Relaxed structures from a DFT study of these cases:
- tris(acetylacetonato)ruthenium adsorbed on amorphous TiO2 with 4.1 OH per nm²
- the reaction O-H* + Ru(acac)3 → O-Ru(acac)2* + Hacac (Ru(acac)3 = tris(acetylacetonato)ruthenium) on amorphous TiO2 with 4.1 OH per nm²
- the reaction Ru(acac)3 → Ru(acac)2* + acac* (Ru(acac)3 = tris(acetylacetonato)ruthenium) on amorphous TiO2 with 4.1 OH per nm²

They can include metastable forms and reference structures, such as a clean host or a free molecule. Learned potentials proposed many of the starting structures, and made any amorphous part.

A slab (C15H27O81RuTi36, net moment 1 μB), relaxed in r2SCAN+rVV10 with the first 47 atoms held:
160
Lattice="13 0 0 -6.5 11.2583 0 0 0 35" pbc="T T F"
O 7.145 3.862 6
O -3.152 5.491 6.403
O 4.19 3.112 6.476
O 3.922 0.177 6.751
Ti 8.773 4.061 6.781
O -2.293 8.465 6.923
O 9.6 2.466 7.042
Ti 5.65 3.967 7.07
Ti -2.344 6.75 7.476
Ti 3.905 1.723 7.724
O 5.365 5.664 7.66
Ti -2.189 10.043 7.885
O -0.652 6.258 7.987
Ti 9.406 1.253 8.396
O 8.118 4.448 8.43
O 4.618 8.38 8.356
O 4.009 11.092 8.418
O 5.609 2.754 8.466
O 7.615 0.843 8.588
O 2.293 1.978 8.579
O -0.467 9.516 8.633
O -3.709 9.711 8.83
Ti 5.281 6.845 9.042
O 4.681 0.531 9.054
O -3.212 6.684 9.059
O 7.301 7.459 9.077
O 1.489 4.777 9.332
O 6.505 10.214 9.358
Ti 4.756 9.804 9.48
Ti 6.247 1.338 9.596
Ti 8.244 5.801 9.605
Ti 0.102 5.889 9.558
Ti -5.104 9.102 9.731
O 9.808 2.031 9.946
O 3.756 6.204 9.909
Ti 1.299 1.832 10.098
Ti 0.307 9.35 10.187
O 2.165 9.78 10.227
O -0.526 1.768 10.281
O 6.402 5.481 10.282
O 0.693 7.411 10.531
Ti 2.87 4.807 10.566
O -1.097 5.112 10.661
O 4.293 3.589 10.766
O 5.373 8.192 10.752
O -0.17 11.157 10.923
O 1.778 0.325 10.963
O 6.773 2.56 11.089
O 8.887 5.014 11.146
Ti 10.991 1.424 11.202
O -1.424 8.997 11.212
O 1.807 3.083 11.347
O 4.371 10.724 11.278
Ti 5.81 4.257 11.441
O -4.403 8.802 11.439
Ti -2.466 4.948 11.825
Ti 2.656 10.12 11.95
O 10.699 3.057 12.14
O 1.984 5.527 12.097
O 8.761 0.706 12.171
Ti 1.512 7.3 12.277
Ti -2.821 8.583 12.317
O 4.708 5.606 12.373
Ti 5.078 7.533 12.375
O 3.122 8.155 12.376
O 0.908 9.328 12.36
O -2.508 6.763 12.493
Ti -0.751 10.392 12.622
Ti 2.141 0.076 12.735
Ti 7.443 1.814 12.694
O -2.692 10.62 12.766
O 6.791 7.048 13.005
O 11.901 1.194 13.101
Ti 1.881 3.381 13.214
O 6.329 3.895 13.321
O 6.259 0.698 13.495
O 5.417 9.034 13.48
O 2.161 1.643 13.603
O -5.58 10.368 13.658
O -2.233 4.76 13.777
O 0.427 6.824 13.769
O -1.187 8.992 13.826
Ti -1.446 3.013 13.866
O 0.272 3.708 13.944
H 0.262 5.878 13.924
Ti 7.314 8.433 14.023
Ti 5.303 10.833 14.002
O 8.369 2.585 14.133
O -3.809 8.202 14.061
O 3.258 4.037 14.229
Ti 4.791 4.953 14.187
O 3.464 10.609 14.187
Ti -2.989 6.448 14.396
O 4.388 6.688 14.682
Ti 7.491 4.141 15.048
O 8.472 5.626 15.002
O 1.342 9.022 14.987
H 7.045 0.412 15.085
Ti -0.309 8.147 15.226
O 10.808 2.443 15.373
O -1.751 6.902 15.538
O 7.814 0.404 15.683
O 5.868 4.618 15.694
O 6.713 8.224 15.726
O 5.798 11.144 15.74
Ti 9.09 1.873 15.815
Ti 2.521 10.052 15.797
H -1.775 10.068 16.017
Ti 5.007 7.617 16.127
H 6.32 10.433 16.141
H 2.225 5.008 16.361
O 3.89 8.969 16.448
O -1.044 9.556 16.383
O 8.221 3.237 16.544
O 0.671 7.116 16.605
H 10.843 0.372 16.758
O 9.873 0.435 16.873
C 1.792 5.196 17.348
H 5.449 5.67 17.339
H 0.867 4.617 17.397
H 4.849 2.865 17.537
C 1.47 6.654 17.462
O 5.067 6.531 17.584
H -1.71 5.542 17.742
O 1.439 9.596 17.74
H -4.958 10.797 17.863
O 6.007 0.625 17.981
H 6.468 3.297 18.042
H 2.488 4.861 18.114
Ru -0.644 9.912 18.316
C 5.52 2.882 18.396
H 7.374 9.229 18.407
C 2.068 7.422 18.482
O -2.568 10.327 18.532
H -4.184 7.438 18.643
O -0.916 7.957 18.632
C -3.297 8.056 18.639
C 2.061 8.801 18.579
C -3.491 9.434 18.589
C -4.881 9.999 18.604
C -2.019 5.9 18.728
C -2.061 7.397 18.676
C 5.75 1.486 18.881
H -2.987 5.466 18.969
H 3.534 10.192 19.145
H 5.114 3.523 19.176
H 2.69 6.886 19.184
H -1.27 5.577 19.453
C 2.855 9.49 19.635
H -5.083 10.448 19.58
O -0.3 10.15 20.25
C 5.726 1.223 20.265
H 3.414 8.796 20.259
H 2.177 10.082 20.254
C 5.994 0.002 20.869
H 5.552 2.066 20.917
C -0.41 11.152 22.361
H 0.591 10.814 22.637
H -1.11 10.393 22.715
H 5.883 0.84 22.854

A slab (C15H27O81RuTi36, net moment 1 μB), relaxed in r2SCAN+rVV10 with the first 47 atoms held:
160
Lattice="13 0 0 -6.5 11.2583 0 0 0 35" pbc="T T F"
O 7.145 3.862 6
O -3.152 5.491 6.403
O 4.19 3.112 6.476
O 3.922 0.177 6.751
Ti 8.773 4.061 6.781
O -2.293 8.465 6.923
O 9.6 2.466 7.042
Ti 5.65 3.967 7.07
Ti -2.344 6.75 7.476
Ti 3.905 1.723 7.724
O 5.365 5.664 7.66
Ti -2.189 10.043 7.885
O -0.652 6.258 7.987
Ti 9.406 1.253 8.396
O 8.118 4.448 8.43
O 4.618 8.38 8.356
O 4.009 11.092 8.418
O 5.609 2.754 8.466
O 7.615 0.843 8.588
O 2.293 1.978 8.579
O -0.467 9.516 8.633
O -3.709 9.711 8.83
Ti 5.281 6.845 9.042
O 4.681 0.531 9.054
O -3.212 6.684 9.059
O 7.301 7.459 9.077
O 1.489 4.777 9.332
O 6.505 10.214 9.358
Ti 4.756 9.804 9.48
Ti 6.247 1.338 9.596
Ti 8.244 5.801 9.605
Ti 0.102 5.889 9.558
Ti -5.104 9.102 9.731
O 9.808 2.031 9.946
O 3.756 6.204 9.909
Ti 1.299 1.832 10.098
Ti 0.307 9.35 10.187
O 2.165 9.78 10.227
O -0.526 1.768 10.281
O 6.402 5.481 10.282
O 0.693 7.411 10.531
Ti 2.87 4.807 10.566
O -1.097 5.112 10.661
O 4.293 3.589 10.766
O 5.373 8.192 10.752
O -0.17 11.157 10.923
O 1.778 0.325 10.963
O 6.779 2.577 11.068
Ti 10.99 1.423 11.202
O 8.91 5.054 11.16
O -1.368 8.973 11.297
O 4.393 10.719 11.284
O 1.809 3.072 11.35
Ti 5.805 4.263 11.449
O -4.386 8.706 11.41
Ti -2.447 4.946 11.844
Ti 2.659 10.135 11.965
O 1.952 5.515 12.099
O 8.761 0.724 12.156
O 10.686 3.056 12.153
Ti 1.509 7.294 12.298
Ti -2.849 8.559 12.316
O 4.676 5.578 12.382
Ti 5.068 7.492 12.359
O 3.122 8.121 12.355
O 0.936 9.358 12.436
O -2.411 6.758 12.543
Ti -0.753 10.414 12.624
Ti 2.143 0.077 12.719
Ti 7.447 1.852 12.677
O -2.71 10.576 12.721
O 6.808 6.962 12.954
O 11.909 1.198 13.072
Ti 1.86 3.374 13.225
O 6.345 3.892 13.318
O 6.234 0.76 13.452
O 5.426 8.904 13.537
O -5.633 10.297 13.489
O 2.128 1.622 13.608
O -2.211 4.742 13.804
Ti -1.463 2.975 13.886
O 0.508 6.923 13.875
Ti 5.409 10.789 13.898
O 0.252 3.661 13.963
H 0.253 5.992 13.988
O -3.766 8.174 14.042
Ti 7.312 8.328 13.983
O -1.115 9.229 14.038
O 3.465 10.474 14.003
O 8.361 2.58 14.147
O 3.252 3.999 14.222
Ti 4.777 4.93 14.21
Ti -2.92 6.43 14.432
O 4.373 6.646 14.714
H 7.126 0.354 14.886
O 8.541 5.593 15.022
Ti 7.499 4.137 15.058
H -4.338 10.573 15.344
O 10.745 2.391 15.377
Ti -0.373 8.285 15.358
H -2.683 11.252 15.428
O 1.42 8.837 15.471
O 7.836 0.311 15.557
O -1.627 6.875 15.554
Ti 2.724 10.033 15.639
O 5.813 11.119 15.557
O 5.878 4.61 15.7
O 6.808 8.01 15.675
Ti 9.048 1.836 15.825
C -3.537 10.898 16.003
Ti 5.072 7.592 16.123
H 0.058 0.106 16.183
O 4.021 9.012 16.427
O 8.163 3.18 16.557
H -3.204 10.021 16.568
H -1.71 4.517 16.811
O 9.704 0.313 16.906
O -0.864 9.14 16.898
C 2.456 0.662 16.958
O 1.18 0.608 17.211
H 4.349 1.551 17.152
H -0.355 9.88 17.243
H 10.563 0.296 17.378
C 3.337 1.558 17.535
H 5.428 5.701 17.48
O 5.049 6.582 17.627
H 9.837 4.526 17.837
C -2.072 4.58 17.832
O -0.601 2.761 18.075
H -1.79 5.551 18.247
H 4.998 3.394 18.354
C 3.039 2.511 18.53
C -1.476 3.478 18.653
H 3.67 4.535 18.656
O 11.818 0.073 18.774
H 3.205 10.025 18.846
C 4.063 3.543 18.891
Ru 0.429 1.281 18.955
O 1.945 2.586 19.164
H 3.983 8.459 19.197
C 5.296 10.159 19.307
C 3.948 9.517 19.454
H -3.469 8.908 19.635
C 6.408 9.467 19.793
O -4.904 11.15 19.788
C -1.873 3.338 19.997
H 4.244 3.517 19.967
C -5.29 9.947 19.97
H 6.225 8.443 20.091
H 10.335 3.992 20.336
C -4.21 9.014 20.432
H 3.647 9.597 20.503
O -0.254 1.761 20.747
H -4.598 8.03 20.687
C -1.262 2.535 20.95
H -3.696 9.445 21.292
C 11.267 2.555 22.373
H 10.403 3.2 22.512
H 11.015 1.538 22.681
H -0.92 2.891 23.019

A slab (C15H27O81RuTi36, net moment 1 μB), relaxed in r2SCAN+rVV10 with the first 47 atoms held:
160
Lattice="13 0 0 -6.5 11.2583 0 0 0 35" pbc="T T F"
O 7.145 3.862 6
O -3.152 5.491 6.403
O 4.19 3.112 6.476
O 3.922 0.177 6.751
Ti 8.773 4.061 6.781
O -2.293 8.465 6.923
O 9.6 2.466 7.042
Ti 5.65 3.967 7.07
Ti -2.344 6.75 7.476
Ti 3.905 1.723 7.724
O 5.365 5.664 7.66
Ti -2.189 10.043 7.885
O -0.652 6.258 7.987
Ti 9.406 1.253 8.396
O 8.118 4.448 8.43
O 4.618 8.38 8.356
O 4.009 11.092 8.418
O 5.609 2.754 8.466
O 7.615 0.843 8.588
O 2.293 1.978 8.579
O -0.467 9.516 8.633
O -3.709 9.711 8.83
Ti 5.281 6.845 9.042
O 4.681 0.531 9.054
O -3.212 6.684 9.059
O 7.301 7.459 9.077
O 1.489 4.777 9.332
O 6.505 10.214 9.358
Ti 4.756 9.804 9.48
Ti 6.247 1.338 9.596
Ti 8.244 5.801 9.605
Ti 0.102 5.889 9.558
Ti -5.104 9.102 9.731
O 9.808 2.031 9.946
O 3.756 6.204 9.909
Ti 1.299 1.832 10.098
Ti 0.307 9.35 10.187
O 2.165 9.78 10.227
O -0.526 1.768 10.281
O 6.402 5.481 10.282
O 0.693 7.411 10.531
Ti 2.87 4.807 10.566
O -1.097 5.112 10.661
O 4.293 3.589 10.766
O 5.373 8.192 10.752
O -0.17 11.157 10.923
O 1.778 0.325 10.963
O 6.776 2.564 11.084
Ti 10.987 1.427 11.199
O 8.903 5.033 11.152
O -1.398 8.984 11.232
O 1.809 3.081 11.34
O 4.388 10.727 11.275
Ti 5.809 4.257 11.444
O -4.396 8.774 11.438
Ti -2.453 4.957 11.839
Ti 2.667 10.111 11.956
O 1.967 5.51 12.103
O 8.775 0.712 12.163
O 10.7 3.062 12.154
Ti 1.491 7.291 12.298
Ti -2.811 8.58 12.319
O 4.687 5.581 12.38
Ti 5.057 7.503 12.351
O 3.121 8.131 12.377
O 0.934 9.353 12.415
O -2.464 6.763 12.521
Ti -0.745 10.402 12.634
Ti 2.156 0.088 12.727
Ti 7.454 1.814 12.682
O -2.692 10.62 12.726
O 6.781 6.994 12.989
O 11.898 1.188 13.092
Ti 1.883 3.397 13.207
O 6.346 3.897 13.323
O 5.436 9.001 13.423
O 6.27 0.712 13.488
O 2.172 1.652 13.582
O -5.603 10.365 13.609
O -2.202 4.764 13.805
O 0.448 6.917 13.801
Ti -1.452 3.012 13.881
O 0.271 3.667 13.947
H 0.201 5.985 13.92
O -1.192 9.048 13.856
Ti 5.389 10.807 13.914
Ti 7.318 8.395 13.963
O 8.38 2.576 14.138
O -3.803 8.187 14.052
O 3.463 10.492 14.055
O 3.267 4.028 14.226
Ti 4.797 4.94 14.2
Ti -2.948 6.457 14.43
O 4.399 6.672 14.713
Ti 7.503 4.137 15.05
O 8.504 5.611 15.008
H 7.054 0.342 15.101
O 10.804 2.412 15.387
Ti -0.482 8.395 15.416
O 1.338 8.905 15.382
H 1.834 6.219 15.615
O -1.729 6.939 15.587
O 7.849 0.345 15.664
O 5.884 4.597 15.703
O 6.709 8.229 15.66
Ti 2.668 10.039 15.665
O 5.773 11.097 15.668
Ti 9.081 1.864 15.8
Ti 5.04 7.604 16.147
H 6.312 10.408 16.088
H 0.403 5.33 16.157
O -1.103 9.711 16.43
C 1.396 5.672 16.454
O 3.916 8.955 16.497
O 8.219 3.209 16.55
H 2.031 4.812 16.661
H 10.822 0.315 16.825
O 9.848 0.352 16.839
H -4.007 8.383 16.984
H 5.598 5.66 17.323
H -0.709 9.954 17.299
H 8.292 6.791 17.37
O 5.249 6.529 17.589
C 1.286 6.567 17.643
O 0.295 7.415 17.627
C -4.2 7.66 17.778
H 6.336 1.232 17.985
H 9.689 5.225 18.382
C -2.91 7.31 18.442
H 3.042 5.76 18.45
H 8.136 8.143 18.501
H 7.949 1.038 18.642
C 2.241 6.46 18.639
C -2.603 5.969 18.723
O -2.179 8.31 18.74
O 0.05 10.048 18.816
C 6.892 1.105 18.915
H 10.821 3.469 19.365
H -0.416 3.706 19.415
Ru -0.325 8.148 19.432
C -1.521 5.521 19.475
H 6.74 1.971 19.554
C -0.007 11.084 19.579
C -1.376 4.064 19.795
C 2.382 7.249 19.795
O -0.599 6.265 19.976
H 4.498 6.932 19.954
O 1.507 8.055 20.24
C 3.642 7.131 20.597
H -1.361 3.928 20.878
C -0.386 11.075 20.916
H 3.796 8.037 21.18
O -0.947 8.777 21.237
H 3.538 6.294 21.295
H 6.128 0.768 21.428
C -0.84 9.968 21.657
C -1.26 10.166 23.084
H -2.236 9.705 23.24
H -1.297 11.216 23.363
H -0.552 9.647 23.735

A slab (C15H27O81RuTi36, net moment 1 μB), relaxed in r2SCAN+rVV10 with the first 47 atoms held:
160
Lattice="13 0 0 -6.5 11.2583 0 0 0 35" pbc="T T F"
O 7.145 3.862 6
O -3.152 5.491 6.403
O 4.19 3.112 6.476
O 3.922 0.177 6.751
Ti 8.773 4.061 6.781
O -2.293 8.465 6.923
O 9.6 2.466 7.042
Ti 5.65 3.967 7.07
Ti -2.344 6.75 7.476
Ti 3.905 1.723 7.724
O 5.365 5.664 7.66
Ti -2.189 10.043 7.885
O -0.652 6.258 7.987
Ti 9.406 1.253 8.396
O 8.118 4.448 8.43
O 4.618 8.38 8.356
O 4.009 11.092 8.418
O 5.609 2.754 8.466
O 7.615 0.843 8.588
O 2.293 1.978 8.579
O -0.467 9.516 8.633
O -3.709 9.711 8.83
Ti 5.281 6.845 9.042
O 4.681 0.531 9.054
O -3.212 6.684 9.059
O 7.301 7.459 9.077
O 1.489 4.777 9.332
O 6.505 10.214 9.358
Ti 4.756 9.804 9.48
Ti 6.247 1.338 9.596
Ti 8.244 5.801 9.605
Ti 0.102 5.889 9.558
Ti -5.104 9.102 9.731
O 9.808 2.031 9.946
O 3.756 6.204 9.909
Ti 1.299 1.832 10.098
Ti 0.307 9.35 10.187
O 2.165 9.78 10.227
O -0.526 1.768 10.281
O 6.402 5.481 10.282
O 0.693 7.411 10.531
Ti 2.87 4.807 10.566
O -1.097 5.112 10.661
O 4.293 3.589 10.766
O 5.373 8.192 10.752
O -0.17 11.157 10.923
O 1.778 0.325 10.963
O 6.78 2.577 11.069
Ti 10.989 1.415 11.195
O 8.901 5.038 11.155
O 1.804 3.084 11.34
O -1.389 8.984 11.273
O 4.385 10.721 11.262
Ti 5.802 4.268 11.449
O -4.396 8.762 11.436
Ti -2.453 4.951 11.835
Ti 2.675 10.115 11.957
O 10.701 3.051 12.144
O 1.959 5.515 12.103
O 8.782 0.709 12.16
Ti 1.505 7.297 12.3
Ti -2.842 8.579 12.333
O 4.682 5.602 12.369
Ti 5.083 7.521 12.374
O 3.123 8.134 12.368
O 0.931 9.352 12.425
O -2.446 6.766 12.525
Ti -0.756 10.414 12.618
Ti 2.143 0.09 12.734
Ti 7.46 1.826 12.657
O -2.707 10.615 12.727
O 6.803 6.997 12.984
O 11.919 1.175 13.093
Ti 1.867 3.41 13.21
O 6.322 3.912 13.321
O 6.253 0.741 13.445
O 5.467 8.994 13.483
O 2.157 1.658 13.579
O -5.581 10.358 13.654
O -2.199 4.753 13.782
O 0.468 6.882 13.836
Ti -1.458 2.993 13.867
H 0.215 5.95 13.941
O 0.259 3.669 13.961
Ti 7.32 8.367 14.021
O -1.175 9.158 13.959
O 3.505 10.499 14.046
Ti 5.442 10.824 13.991
O 8.35 2.589 14.118
O -3.775 8.176 14.064
O 3.25 4.033 14.224
Ti 4.772 4.969 14.197
Ti -2.924 6.434 14.425
O 4.376 6.703 14.678
H 7.068 0.339 14.969
Ti 7.477 4.145 15.039
O 8.531 5.587 14.986
H 3.91 1.536 15.172
O 10.736 2.418 15.349
Ti -0.382 8.277 15.312
O 1.408 8.823 15.348
H 4.713 0.012 15.606
O 7.836 0.313 15.568
O -1.642 6.855 15.56
Ti 2.686 10.027 15.632
O 5.868 4.648 15.691
O 6.742 8.044 15.686
O 5.803 11.214 15.694
Ti 9.028 1.846 15.784
C 4.511 1.03 15.932
H 5.444 1.584 16.04
Ti 5.016 7.587 16.156
H 6.491 11.185 16.386
O 8.146 3.18 16.53
O 3.964 9.006 16.459
O 9.777 0.335 16.836
O -0.827 9.167 16.809
H 10.744 0.288 16.903
C 3.771 1.002 17.232
H -1.005 2.097 17.189
H 8.004 6.868 17.171
H -1.648 9.073 17.321
H 5.38 5.633 17.401
O -3.32 11.157 17.503
H 4.315 3.004 17.615
O 4.983 6.498 17.595
C 3.77 2.16 18.02
H 9.326 6.004 18.001
C 8.528 6.735 18.116
O 0.556 0.47 18.259
C -0.986 2.254 18.264
H -0.385 3.152 18.444
H 11.008 2.443 18.637
C -3.964 8.057 18.601
O -4.793 9.015 18.576
H 7.799 6.355 18.838
C -0.316 1.117 18.968
H -2.039 7.247 19.006
C -2.642 8.14 19.092
Ru -4.364 10.893 19.184
C 3.167 2.341 19.266
H 3.736 4.428 19.34
C -2.092 9.204 19.807
H -0.061 9.795 19.769
O 2.498 1.459 19.908
C 3.299 3.659 19.973
O -2.684 10.308 20.072
H -0.286 8.103 20.248
C 12.377 0.86 20.295
H 2.318 3.984 20.322
C -0.694 9.108 20.337
H 11.553 1.419 20.717
O -5.44 10.539 20.848
H 3.925 3.529 20.859
C 6.508 11.18 21.137
H -0.674 9.429 21.378
C 5.928 10.884 22.488
H 5.707 9.818 22.555
H 11.522 0.194 22.683
H -6.328 11.106 23.255

A slab (C15H27O81RuTi36, net moment 1 μB), relaxed in r2SCAN+rVV10 with the first 47 atoms held:
160
Lattice="13 0 0 -6.5 11.2583 0 0 0 35" pbc="T T F"
O 7.145 3.862 6
O -3.152 5.491 6.403
O 4.19 3.112 6.476
O 3.922 0.177 6.751
Ti 8.773 4.061 6.781
O -2.293 8.465 6.923
O 9.6 2.466 7.042
Ti 5.65 3.967 7.07
Ti -2.344 6.75 7.476
Ti 3.905 1.723 7.724
O 5.365 5.664 7.66
Ti -2.189 10.043 7.885
O -0.652 6.258 7.987
Ti 9.406 1.253 8.396
O 8.118 4.448 8.43
O 4.618 8.38 8.356
O 4.009 11.092 8.418
O 5.609 2.754 8.466
O 7.615 0.843 8.588
O 2.293 1.978 8.579
O -0.467 9.516 8.633
O -3.709 9.711 8.83
Ti 5.281 6.845 9.042
O 4.681 0.531 9.054
O -3.212 6.684 9.059
O 7.301 7.459 9.077
O 1.489 4.777 9.332
O 6.505 10.214 9.358
Ti 4.756 9.804 9.48
Ti 6.247 1.338 9.596
Ti 8.244 5.801 9.605
Ti 0.102 5.889 9.558
Ti -5.104 9.102 9.731
O 9.808 2.031 9.946
O 3.756 6.204 9.909
Ti 1.299 1.832 10.098
Ti 0.307 9.35 10.187
O 2.165 9.78 10.227
O -0.526 1.768 10.281
O 6.402 5.481 10.282
O 0.693 7.411 10.531
Ti 2.87 4.807 10.566
O -1.097 5.112 10.661
O 4.293 3.589 10.766
O 5.373 8.192 10.752
O -0.17 11.157 10.923
O 1.778 0.325 10.963
O 6.783 2.583 11.065
Ti 10.99 1.419 11.2
O 8.908 5.051 11.159
O -1.36 8.972 11.321
O 4.394 10.718 11.281
O 1.809 3.07 11.355
Ti 5.805 4.264 11.449
O -4.403 8.698 11.411
Ti -2.447 4.941 11.841
Ti 2.661 10.136 11.965
O 1.953 5.519 12.098
O 8.769 0.722 12.16
O 10.686 3.052 12.151
Ti 1.513 7.296 12.295
Ti -2.866 8.554 12.305
O 4.675 5.584 12.378
Ti 5.072 7.495 12.361
O 3.127 8.121 12.354
O 0.94 9.354 12.439
O -2.412 6.758 12.532
Ti -0.749 10.411 12.643
Ti 2.154 0.081 12.719
Ti 7.453 1.857 12.672
O -2.711 10.553 12.74
O 6.813 6.959 12.961
O 11.923 1.197 13.064
Ti 1.872 3.368 13.231
O 6.34 3.902 13.318
O 6.229 0.779 13.436
O 5.447 8.913 13.528
O -5.611 10.305 13.504
O 2.156 1.619 13.62
O -2.192 4.744 13.797
Ti -1.453 2.971 13.878
O 0.49 6.914 13.866
Ti 5.424 10.796 13.903
O 0.264 3.651 13.967
H 0.224 5.985 13.968
O -3.754 8.182 14.036
Ti 7.319 8.328 13.985
O 3.489 10.472 14.006
O 8.365 2.601 14.135
O -1.056 9.308 14.124
O 3.254 4.012 14.227
Ti 4.78 4.943 14.208
Ti -2.907 6.43 14.423
O 4.376 6.665 14.703
H 7.132 0.346 14.87
O 8.552 5.598 15.022
Ti 7.502 4.149 15.056
H -4.337 10.626 15.323
O 10.749 2.39 15.364
Ti -0.295 8.27 15.359
O 1.483 8.812 15.444
O 7.869 0.312 15.509
O -1.63 6.888 15.539
Ti 2.749 10.045 15.645
O 5.819 11.137 15.56
O 5.882 4.635 15.697
O 6.816 8.012 15.679
Ti 9.046 1.843 15.813
H -2.639 10.756 15.859
Ti 5.076 7.595 16.124
H 0.028 0.074 16.243
C -3.672 10.654 16.184
O 4.055 9.032 16.439
O 8.164 3.187 16.548
H -1.885 4.399 16.738
H -3.8 9.688 16.684
O 9.704 0.332 16.906
O -0.724 8.975 16.991
C 2.391 0.475 17.111
O 1.107 0.508 17.334
H 4.333 1.245 17.329
H 10.547 0.32 17.405
H -1.559 8.735 17.402
H 5.406 5.697 17.476
O 5.035 6.581 17.625
C 3.311 1.338 17.671
C -2.061 4.602 17.79
H 9.874 4.758 17.965
H -1.536 5.526 18.045
O -0.62 2.768 18.093
H 4.991 3.237 18.304
C 3.032 2.375 18.589
C -1.519 3.486 18.631
H 3.704 4.384 18.755
O 11.73 0.107 18.863
C 4.099 3.378 18.911
H 3.073 10.156 18.925
Ru 0.36 1.286 19.035
H 3.844 8.561 19.098
O 1.927 2.545 19.182
C 3.797 9.577 19.491
C 5.15 10.226 19.458
H 4.361 3.297 19.969
C 11.032 3.362 19.96
O -5.04 11.18 19.989
C 6.205 9.568 20.095
H 10.217 4.007 20.257
H -3.638 8.983 20.329
C -5.492 10.028 20.308
H 5.973 8.584 20.48
H 3.463 9.513 20.53
O -0.338 1.846 20.799
C -1.368 2.6 20.954
C -4.492 9.141 20.991
H 8.085 8.179 21.267
H -4.113 9.645 21.882
C 11.124 2.654 22.363
H 10.273 3.323 22.468
H 10.838 1.65 22.68
H -1.072 2.981 23.025

A slab (C15H27O81RuTi36, net moment 1 μB), relaxed in r2SCAN+rVV10 with the first 47 atoms held:
160
Lattice="13 0 0 -6.5 11.2583 0 0 0 35" pbc="T T F"
O 7.145 3.862 6
O -3.152 5.491 6.403
O 4.19 3.112 6.476
O 3.922 0.177 6.751
Ti 8.773 4.061 6.781
O -2.293 8.465 6.923
O 9.6 2.466 7.042
Ti 5.65 3.967 7.07
Ti -2.344 6.75 7.476
Ti 3.905 1.723 7.724
O 5.365 5.664 7.66
Ti -2.189 10.043 7.885
O -0.652 6.258 7.987
Ti 9.406 1.253 8.396
O 8.118 4.448 8.43
O 4.618 8.38 8.356
O 4.009 11.092 8.418
O 5.609 2.754 8.466
O 7.615 0.843 8.588
O 2.293 1.978 8.579
O -0.467 9.516 8.633
O -3.709 9.711 8.83
Ti 5.281 6.845 9.042
O 4.681 0.531 9.054
O -3.212 6.684 9.059
O 7.301 7.459 9.077
O 1.489 4.777 9.332
O 6.505 10.214 9.358
Ti 4.756 9.804 9.48
Ti 6.247 1.338 9.596
Ti 8.244 5.801 9.605
Ti 0.102 5.889 9.558
Ti -5.104 9.102 9.731
O 9.808 2.031 9.946
O 3.756 6.204 9.909
Ti 1.299 1.832 10.098
Ti 0.307 9.35 10.187
O 2.165 9.78 10.227
O -0.526 1.768 10.281
O 6.402 5.481 10.282
O 0.693 7.411 10.531
Ti 2.87 4.807 10.566
O -1.097 5.112 10.661
O 4.293 3.589 10.766
O 5.373 8.192 10.752
O -0.17 11.157 10.923
O 1.778 0.325 10.963
O 6.778 2.565 11.084
Ti 10.986 1.425 11.199
O 8.903 5.033 11.152
O -1.399 8.982 11.235
O 1.811 3.08 11.339
O 4.387 10.726 11.276
Ti 5.81 4.256 11.444
O -4.392 8.774 11.439
Ti -2.454 4.957 11.839
Ti 2.665 10.111 11.957
O 1.968 5.513 12.101
O 8.777 0.716 12.166
O 10.699 3.062 12.151
Ti 1.491 7.293 12.296
Ti -2.811 8.581 12.324
O 4.688 5.583 12.379
Ti 5.055 7.504 12.351
O 3.122 8.134 12.375
O 0.933 9.354 12.41
O -2.468 6.762 12.527
Ti -0.745 10.408 12.633
Ti 2.15 0.081 12.727
Ti 7.46 1.824 12.686
O -2.693 10.621 12.728
O 6.781 6.995 12.994
O 11.89 1.185 13.096
Ti 1.88 3.388 13.204
O 6.349 3.901 13.323
O 5.432 8.997 13.43
O 6.271 0.721 13.484
O 2.159 1.644 13.585
O -5.606 10.358 13.611
O -2.215 4.76 13.807
O 0.437 6.914 13.791
Ti -1.456 3.006 13.88
O 0.264 3.665 13.935
H 0.197 5.98 13.905
O -1.181 9.061 13.859
Ti 5.376 10.802 13.921
Ti 7.315 8.392 13.973
O 8.384 2.59 14.141
O -3.801 8.184 14.062
O 3.456 10.488 14.061
O 3.273 4.013 14.213
Ti 4.797 4.936 14.197
Ti -2.951 6.45 14.434
O 4.388 6.665 14.714
O 8.502 5.624 15.027
H 7.061 0.369 15.07
Ti 7.503 4.143 15.06
O 10.805 2.412 15.391
Ti -0.496 8.374 15.414
O 1.314 8.924 15.371
O 7.847 0.361 15.644
H 1.795 6.106 15.574
O -1.716 6.915 15.594
O 5.879 4.598 15.704
O 6.698 8.229 15.668
Ti 2.648 10.041 15.673
O 5.767 11.088 15.673
Ti 9.081 1.868 15.808
H 0.326 5.267 16.09
Ti 5.024 7.602 16.147
H 6.295 10.388 16.088
C 1.341 5.534 16.388
H 1.928 4.631 16.535
O 3.897 8.949 16.495
O -1.216 9.598 16.478
O 8.211 3.213 16.555
H 10.81 0.312 16.834
O 9.837 0.354 16.842
H -3.873 8.469 16.89
H 5.569 5.658 17.327
H -1.585 9.352 17.358
C 1.294 6.368 17.621
O 5.237 6.534 17.594
H 8.154 7.165 17.603
O 0.384 7.306 17.631
H 6.364 0.993 17.844
C -4.151 7.971 17.822
H 2.939 5.349 18.42
H -4.655 8.716 18.444
C -2.919 7.491 18.514
C 2.21 6.12 18.623
H 7.884 1.002 18.715
H 9.339 5.53 18.708
O -2.01 8.393 18.669
C 6.801 0.97 18.845
C -2.817 6.168 18.933
O 0.358 9.893 18.935
H 6.473 1.841 19.408
Ru -0.199 8.029 19.444
H -0.999 3.582 19.469
C -0.076 10.94 19.508
C -1.738 5.57 19.6
H 10.238 3.669 19.68
C 2.408 6.858 19.809
O -0.651 6.146 19.939
C -1.812 4.116 19.965
H 4.529 6.76 19.973
O 1.614 7.737 20.25
C 3.651 6.611 20.604
C -0.834 10.954 20.693
H 3.67 5.571 20.939
H -1.661 4.003 21.04
H 5.373 0.665 21.071
O -0.873 8.625 21.211
H 3.682 7.269 21.469
C -1.152 9.85 21.479
H -2.786 9.465 22.782
C -1.857 10.038 22.789
H -2.076 11.083 22.992
H -1.239 9.634 23.592
